Relaxed structures from a DFT study of gaseous NbO(OH); name: hydroxooxoniobium

They can include metastable forms and fragments. An ion may have rearranged or come apart. Learned potentials proposed many of the starting structures.

The neutral form of NbO(OH) (1 H, 1 Nb and 2 O atoms, triplet), relaxed in ωB97X-D3(BJ):
4
pbc="F F F"
Nb -0.213 1.041 0.023
O -1.791 0.727 -0.498
O 1.009 -0.408 0.281
H 0.995 -1.361 0.194

The cation of NbO(OH) (1 H, 1 Nb and 2 O atoms, charge +1, doublet), relaxed in ωB97X-D3(BJ):
4
pbc="F F F"
Nb 0.031 1.087 -0.185
O -1.576 0.866 -0.491
O 0.822 -0.502 0.264
H 0.723 -1.451 0.412

The anion of NbO(OH) (1 H, 1 Nb and 2 O atoms, charge -1, quartet), relaxed in ωB97X-D3(BJ):
4
pbc="F F F"
Nb -0.323 0.928 -0.201
O -2.028 0.693 -0.454
O 1.179 -0.338 0.253
H 1.172 -1.282 0.402
